Relaxed structures from a DFT study of the aqueous equilibrium [Hf(HO2)(O2)(OH)3(H2O)]²⁻ + H2O2 ⇌ [Hf(HO2)2(O2)(OH)2]²⁻ + 2 H2O; ligand, in any protonation state: peroxide

They can include metastable forms and fragments. Learned potentials proposed many of the starting structures.

A dissolved species (6 H, 1 Hf and 9 O atoms, charge -2, singlet), relaxed in B3LYP-D4 in a continuum of water:
16
pbc="F F F"
Hf 0.007 0.084 -0.01
O 2.152 -1.372 1.637
O 0.849 -1.604 1.014
O -0.772 1.562 -1.338
O -0.328 1.555 -2.728
O -1.365 0.968 1.384
O -2.758 0.547 1.256
O 1.422 1.153 1.093
O -1.552 -1.267 -0.322
O 1.242 -0.229 -1.674
H -1.546 -2.149 0.076
H 1.177 1.639 1.893
H 1.574 -1.105 -1.912
H 0.374 0.852 -2.684
H -2.655 -0.252 0.679
H 2.179 -0.381 1.637

A dissolved species (4 H, 1 Hf and 8 O atoms, charge -2, singlet), relaxed in B3LYP-D4 in a continuum of water:
13
pbc="F F F"
Hf 0.227 -0.538 -0.115
O -0.08 -0.192 2.259
O -0.308 -1.537 1.697
O -1.875 -0.048 -0.084
O -2.267 1.125 -0.867
O 0.334 -1.206 -2.068
O 0.181 -2.357 -1.104
O 0.302 1.508 -0.685
O 2.242 -0.514 0.359
H -0.983 0.134 2.432
H -1.374 1.555 -0.982
H 0.889 1.766 -1.408
H 2.712 0.304 0.565

A dissolved species (2 H, 1 Hf and 7 O atoms, charge -2, singlet), relaxed in B3LYP-D4 in a continuum of water:
10
pbc="F F F"
Hf -0.443 0.007 0.213
O 1.394 0.401 1.209
O 1.983 0.146 -0.119
O -0.741 -1.498 -1.23
O -0.133 -2.036 0.049
O -1.389 0.503 2.002
O -2.375 0.043 0.951
O -0.534 1.598 -1.085
H 2.38 -0.739 -0.022
H -0.143 1.576 -1.969

A dissolved species (6 H, 1 Hf and 9 O atoms, charge -2, singlet), relaxed in B3LYP-D4 in a continuum of water:
16
pbc="F F F"
Hf 0.165 -0.096 0.189
O 0.353 1.342 2.971
O 0.45 0.041 2.318
O -1.422 0.511 -2.393
O -0.036 0.411 -1.921
O 0.543 -2.103 0.868
O 0.481 -2.361 -0.578
O -0.412 1.882 0.596
O 2.156 0.175 -0.306
O -1.875 -0.617 -0.049
H -0.316 2.539 -0.105
H 2.441 0.35 -1.213
H -2.099 -1.556 -0.11
H 0.055 1.897 2.198
H 1.414 -2.489 -0.829
H -1.897 0.073 -1.636

A dissolved species (4 H, 1 Hf and 8 O atoms, charge -2, singlet), relaxed in B3LYP-D4 in a continuum of water:
13
pbc="F F F"
Hf -0.037 0.186 -0.494
O -0.391 1.438 -2.106
O -1.49 1.534 -1.077
O 1.087 1.502 0.789
O 0.413 1.904 2.024
O 1.938 -1.17 -0.147
O 1.898 -0.241 -1.292
O -0.837 -1.559 -1.281
O -0.977 -0.202 1.373
H 1.808 -2.043 -0.562
H -1.195 -2.25 -0.71
H -0.278 1.187 2.08
H -1.939 -0.286 1.403

A dissolved species (4 H, 1 Hf and 8 O atoms, charge -2, singlet), relaxed in B3LYP-D4 in a continuum of water:
13
pbc="F F F"
Hf -0.103 -0.31 0.281
O 1.288 -1.476 1.295
O 1.928 -0.187 0.84
O -1.374 1.92 1.909
O -0.975 0.517 2.011
O -1.862 -0.727 -0.802
O -1.451 -1.887 0.071
O -0.139 1.693 -0.438
O 0.882 -0.958 -1.751
H 0.701 2.172 -0.426
H -0.984 2.155 1.022
H 0.341 -1.524 -2.325
H 1.75 -1.389 -1.687

A dissolved species (2 H, 1 Hf and 7 O atoms, charge -2, singlet), relaxed in B3LYP-D4 in a continuum of water:
10
pbc="F F F"
Hf -0.061 -0.437 -0.298
O 1.884 0.186 -0.669
O 1.433 -0.792 -1.73
O -0.021 -2.41 0.418
O -0.413 -1.424 1.493
O -1.589 0.641 -1.206
O -1.626 -0.805 -1.645
O -0.118 1.389 1.132
H 0.569 1.402 1.819
H -0.058 2.251 0.688

A dissolved species (4 H, 1 Hf and 8 O atoms, charge -2, singlet), relaxed in B3LYP-D4 in a continuum of water:
13
pbc="F F F"
Hf 0.383 0.296 -0.387
O -0.365 1.308 2.451
O 0.184 1.718 1.165
O 1.88 -0.98 0.273
O 0.974 -1.694 -0.702
O -1.035 -2.086 1.013
O -1.115 -0.632 0.92
O 1.595 1.597 -1.418
O -1.008 0.349 -1.92
H 1.301 2.234 -2.083
H -1.756 -0.263 -1.9
H -0.75 0.421 2.207
H -0.288 -2.268 0.381

A dissolved species (8 H, 1 Hf and 10 O atoms, charge -2, singlet), relaxed in B3LYP-D4 in a continuum of water:
19
pbc="F F F"
Hf 0.383 -0.385 0.304
O 1.47 1.555 0.141
O 0.651 2.754 0.335
O -0.43 0.957 1.832
O -1.858 0.775 2.066
O -1.44 0.483 -0.514
O -2.017 -0.193 -1.669
O 2.374 -0.992 0.34
O 0.006 -1.776 1.797
O -0.294 -1.989 -0.931
O 1.038 0.15 -2.031
H 0.004 2.388 0.996
H -2.167 0.646 1.135
H -1.527 -1.064 -1.606
H 3.014 -0.54 -0.226
H -0.101 -1.403 2.683
H -0.672 -2.706 -0.403
H 1.334 1.026 -1.702
H 0.231 0.316 -2.545

A dissolved species (6 H, 1 Hf and 9 O atoms, charge -2, singlet), relaxed in B3LYP-D4 in a continuum of water:
16
pbc="F F F"
Hf -0.179 -0.35 0.186
O 0.156 -0.529 -2.845
O 0.013 -1.374 -1.666
O -0.46 1.135 1.671
O -0.746 2.494 1.23
O 2.089 -1.43 1.969
O 0.69 -1.665 1.623
O 1.837 0.297 -0.004
O -0.897 1.22 -1.091
O -1.906 -1.419 0.558
H -1.84 1.192 -1.311
H -2.29 -1.513 1.44
H -0.873 2.34 0.256
H 2.322 -0.739 1.288
H 2.312 0.023 -0.801
H -0.228 0.32 -2.504

A dissolved species (4 H, 1 Hf and 8 O atoms, charge -2, singlet), relaxed in B3LYP-D4 in a continuum of water:
13
pbc="F F F"
Hf 0.619 0.113 0.277
O -0.097 0.911 2.058
O -0.756 1.588 0.88
O -1.233 -1.065 0.005
O -2.46 -0.34 0.331
O 0.439 0.207 -1.849
O -0.744 -0.384 -2.469
O 2.332 1.193 0.002
O 1.525 -1.586 0.966
H 2.517 1.851 -0.68
H -2.08 0.545 0.595
H 1.1 -2.228 1.55
H -1.162 -0.806 -1.666

A dissolved species (4 H, 1 Hf and 8 O atoms, charge -2, singlet), relaxed in B3LYP-D4 in a continuum of water:
13
pbc="F F F"
Hf -0.399 0.066 0.181
O -0.131 2.153 -0.215
O 0.648 2.48 -1.408
O -0.482 -2.051 0.5
O 0.798 -2.712 0.743
O 1.677 -0.311 0.046
O 1.074 -0.134 -1.323
O -0.721 0.601 2.131
O -2.192 -0.131 -0.787
H 1.022 1.582 -1.624
H 1.424 -1.978 0.499
H -0.273 1.325 2.588
H -2.444 -0.889 -1.332

A dissolved species (4 H, 1 Hf and 8 O atoms, charge -2, singlet), relaxed in B3LYP-D4 in a continuum of water:
13
pbc="F F F"
Hf -0.084 0.373 0.045
O 1.71 1.313 -0.375
O 1.656 -0.026 -1.078
O -0.995 0.703 -1.868
O -0.201 0.244 -3.006
O -0.988 -1.552 -0.107
O -0.581 -2.562 0.869
O -1.262 1.944 0.671
O 0.428 -0.373 1.927
H 0.682 0.109 -2.571
H -1.535 2.002 1.598
H -0.099 -1.993 1.525
H 1.267 -0.183 2.368

A dissolved species (6 H, 1 Hf and 9 O atoms, charge -2, singlet), relaxed in B3LYP-D4 in a continuum of water:
16
pbc="F F F"
Hf 0.049 -0.444 0.151
O -1.987 -0.322 0.799
O -2.252 0.209 2.132
O -0.328 1.6 -0.529
O 0.775 2.307 -1.174
O -1.461 0.198 -2.472
O -0.827 -0.903 -1.752
O 1.991 0.178 -0.328
O 0.334 -0.139 2.206
O 0.471 -2.446 0.165
H -1.329 0.215 2.503
H 1.51 1.652 -1.027
H -1.182 0.965 -1.903
H 2.632 -0.445 -0.695
H 1.072 0.386 2.542
H 0.533 -3.01 -0.617

A dissolved species (6 H, 1 Hf and 9 O atoms, charge -2, singlet), relaxed in B3LYP-D4 in a continuum of water:
16
pbc="F F F"
Hf 0.197 -0.243 0.279
O -0.893 -1.641 -2.22
O 0.354 -1.492 -1.465
O 0.894 1.586 2.624
O -0.099 1.46 1.552
O 2.282 -0.266 0.356
O 1.734 -0.731 1.67
O 0.791 1.46 -1.315
O -1.63 0.378 -0.641
O -0.876 -1.666 1.349
H -1.793 -1.781 1.063
H -2.443 0.237 -0.136
H 1.496 1.205 -1.932
H -1.438 -0.912 -1.816
H 0.023 1.67 -1.872
H 1.403 0.735 2.505

A dissolved species (4 H, 1 Hf and 8 O atoms, charge -2, singlet), relaxed in B3LYP-D4 in a continuum of water:
13
pbc="F F F"
Hf 0.01 0.012 -0.613
O -0.633 0.943 -2.381
O 0.377 1.778 -1.649
O 1.098 -1.69 0.008
O 1.467 -1.245 -1.392
O -2.198 -1.873 0.133
O -1.745 -1.135 -1.05
O 1.74 1.046 0.628
O -1.073 0.32 1.169
H -0.613 0.42 2.013
H 1.628 1.996 0.799
H -1.979 -1.216 0.842
H 1.921 0.645 1.493

A dissolved species (8 H, 1 Hf and 10 O atoms, charge -2, singlet), relaxed in B3LYP-D4 in a continuum of water:
19
pbc="F F F"
Hf -0.347 0.206 0.1
O -0.568 0.514 -2.033
O 0.643 0.355 -2.837
O -0.023 2.216 0.812
O 1.303 2.524 1.339
O 1.749 0.788 -0.476
O 2.765 -0.25 -0.35
O 0.659 -1.652 -0.352
O -2.23 1.12 0.118
O -0.11 -0.414 2.08
O -2.016 -1.541 -0.03
H 0.558 -2.361 0.297
H 1.844 1.937 0.741
H -1.689 -2.447 0.077
H -2.964 0.688 -0.34
H 1.327 0.57 -2.15
H -0.273 0.252 2.761
H -2.774 -1.458 0.572
H 2.147 -1.047 -0.33

A dissolved species with 12 outer waters (28 H, 1 Hf and 20 O atoms, charge -2, singlet), relaxed in B3LYP-D4 in a continuum of water:
49
pbc="F F F"
Hf -0.117 0.27 0.593
O -0.904 0.903 2.694
O -1.386 -0.382 2.16
O -2.019 1.045 -0.166
O -1.88 2.071 -1.192
O 0.459 -0.624 -1.208
O -0.155 -1.629 -0.285
O 0.441 2.198 -0.028
O 1.682 -0.004 1.627
H -1.687 1.527 2.57
H -0.946 2.371 -1.006
H 1.318 2.33 -0.446
H 1.886 0.64 2.321
O -2.534 0.837 -3.615
H -1.919 0.067 -3.663
H -2.237 1.324 -2.814
O 2.244 -2.401 2.659
H 3.081 -2.354 3.144
H 2.091 -1.485 2.287
O 2.841 -1.843 -1.725
H 1.987 -1.347 -1.638
H 2.689 -2.598 -1.117
O 2.998 2.391 -1.22
H 3.542 3.125 -0.899
H 3.39 1.579 -0.803
O -2.802 2.572 1.927
H -2.15 3.297 1.777
H -2.712 2.03 1.1
O -0.813 -1.355 -3.503
H -0.284 -1.023 -2.734
H -1.423 -1.984 -3.067
O 1.685 -3.599 0.192
H 2.015 -3.323 1.074
H 0.977 -2.931 0.008
O -3.952 -0.418 -1.409
H -3.742 -0.086 -2.305
H -3.298 0.078 -0.853
O 3.871 0.099 -0.01
H 3.11 0.057 0.624
H 3.655 -0.613 -0.657
O -0.623 4.226 1.391
H -0.779 4.955 0.772
H -0.179 3.516 0.847
O -0.348 -2.348 3.824
H -0.724 -1.643 3.248
H 0.577 -2.437 3.514
O -2.353 -2.726 -1.504
H -3.004 -1.989 -1.461
H -1.569 -2.364 -1.021

A dissolved species with 12 outer waters (28 H, 1 Hf and 20 O atoms, charge -2, singlet), relaxed in B3LYP-D4 in a continuum of water:
49
pbc="F F F"
Hf -0.013 -0.283 -0.012
O 0.023 0.14 2.276
O -0.522 -1.161 1.845
O -2.012 0.622 0.1
O -2.176 1.769 -0.78
O -0.254 -0.851 -1.997
O -0.646 -1.97 -1.084
O 0.399 1.726 -0.578
O 1.999 -0.742 0.178
H -0.807 0.647 2.561
H -1.216 2.035 -0.906
H 0.998 1.868 -1.324
H 2.619 -0.527 -0.553
O 2.583 -3.331 0.617
H 2.4 -2.363 0.442
H 3.549 -3.409 0.642
O -3.444 3.928 0.369
H -3.398 4.625 -0.303
H -3.02 3.142 -0.053
O 1.822 -1.935 -3.325
H 1.051 -1.464 -2.905
H 1.78 -2.807 -2.88
O -1.652 4.056 2.491
H -2.273 4.148 1.733
H -0.765 3.925 2.075
O 3.672 -0.374 -2.063
H 4.506 -0.854 -1.955
H 3.085 -0.988 -2.576
O -3.25 -2.108 -1.943
H -3.376 -1.196 -2.28
H -2.328 -2.103 -1.587
O -3.462 0.564 -2.885
H -4.363 0.919 -2.881
H -2.994 1.052 -2.165
O -2.252 1.36 2.667
H -2.06 2.329 2.704
H -2.34 1.162 1.695
O 3.203 -0.623 2.661
H 2.664 -1.328 3.066
H 2.82 -0.57 1.752
O 1.04 -4.067 -1.594
H 0.377 -3.351 -1.42
H 1.669 -3.961 -0.847
O 0.81 3.523 1.369
H 1.241 4.288 0.961
H 0.683 2.868 0.626
O 1.271 -2.863 3.083
H 1.771 -3.188 2.305
H 0.586 -2.28 2.678

A dissolved species with 12 outer waters (30 H, 1 Hf and 21 O atoms, charge -2, singlet), relaxed in B3LYP-D4 in a continuum of water:
52
pbc="F F F"
Hf -0.237 -0.092 0.265
O 0.073 1.209 3.087
O -0.02 -0.087 2.434
O -1.76 0.221 -2.448
O -0.47 0.518 -1.845
O 0.096 -2.13 0.793
O -0.103 -2.203 -0.659
O -0.686 1.928 0.749
O 1.728 0.338 -0.165
O -2.31 -0.454 0.014
H -0.331 2.567 0.11
H 2.077 0.832 -0.93
H -2.591 -1.336 0.312
H -0.171 1.804 2.32
H 0.81 -2.43 -1.038
H -2.246 -0.146 -1.655
O 1.385 -0.593 -3.421
H 0.704 -0.201 -2.803
H 0.825 -0.965 -4.127
O -2.372 -3.059 1.64
H -2.461 -2.456 2.411
H -1.463 -2.85 1.325
O 2.804 1.307 3.708
H 1.851 1.429 3.502
H 2.911 0.345 3.551
O 2.36 -1.417 3.039
H 1.49 -1.004 2.818
H 2.8 -1.532 2.17
O -2.204 -1.104 3.653
H -1.381 -0.739 3.226
H -1.911 -1.441 4.512
O 0.267 3.058 -1.978
H -0.119 2.134 -1.997
H -0.23 3.564 -2.637
O 2.217 -2.655 -1.781
H 2.828 -2.3 -1.096
H 2.068 -1.916 -2.42
O 3.493 -1.506 0.42
H 4.386 -1.134 0.374
H 2.868 -0.742 0.21
O 2.703 1.781 -2.533
H 2.382 1.026 -3.065
H 1.911 2.356 -2.437
O -4.428 1.208 0.412
H -4.004 1.951 0.893
H -3.672 0.587 0.252
O -1.119 -1.494 -4.538
H -1.412 -0.909 -3.799
H -1.535 -1.119 -5.329
O -2.866 3.131 1.757
H -2.046 2.704 1.38
H -2.89 4.016 1.363

A dissolved species with 12 outer waters (30 H, 1 Hf and 21 O atoms, charge -2, singlet), relaxed in B3LYP-D4 in a continuum of water:
52
pbc="F F F"
Hf 0.161 -0.148 -0.742
O 0.515 1.964 1.537
O 0.586 0.533 1.303
O -1.774 -0.4 -3.121
O -0.356 -0.169 -2.866
O 1.291 -1.702 0.184
O 0.955 -2.338 -1.094
O -0.809 1.7 -0.612
O 1.96 0.541 -1.591
O -1.668 -1.165 -0.6
H -1.207 2.061 -1.428
H 1.898 1.201 -2.295
H -1.692 -2.135 -0.463
H 0.011 2.252 0.723
H 1.801 -2.266 -1.632
H -2.048 -0.807 -2.251
O 3.157 2.582 1.965
H 2.193 2.472 1.782
H 3.316 3.537 1.953
O 3.02 -1.725 -2.653
H 2.459 -1.775 -3.463
H 2.803 -0.822 -2.303
O -2.925 2.279 1.093
H -2.175 2.078 0.48
H -2.497 2.352 1.973
O -1.815 -3.915 0.155
H -1.241 -3.688 0.93
H -2.698 -4.054 0.529
O -3.44 -0.466 1.299
H -2.832 -0.731 0.557
H -3.419 0.517 1.257
O 1.011 -1.675 -4.572
H 1.145 -1.145 -5.372
H 0.47 -1.093 -3.96
O -0.084 -3.073 2.104
H 0.478 -2.621 1.424
H -0.546 -2.319 2.536
O -1.407 2.193 3.532
H -1.525 1.231 3.662
H -0.644 2.219 2.91
O 4.226 1.034 -0.139
H 3.406 0.846 -0.659
H 3.915 1.604 0.596
O -1.234 -0.66 3
H -2.071 -0.643 2.477
H -0.579 -0.222 2.4
O 2.586 -0.186 3.005
H 1.849 0.019 2.377
H 3.131 0.616 2.967
O -2.259 2.3 -3.02
H -3.173 2.494 -2.762
H -2.225 1.316 -3.111
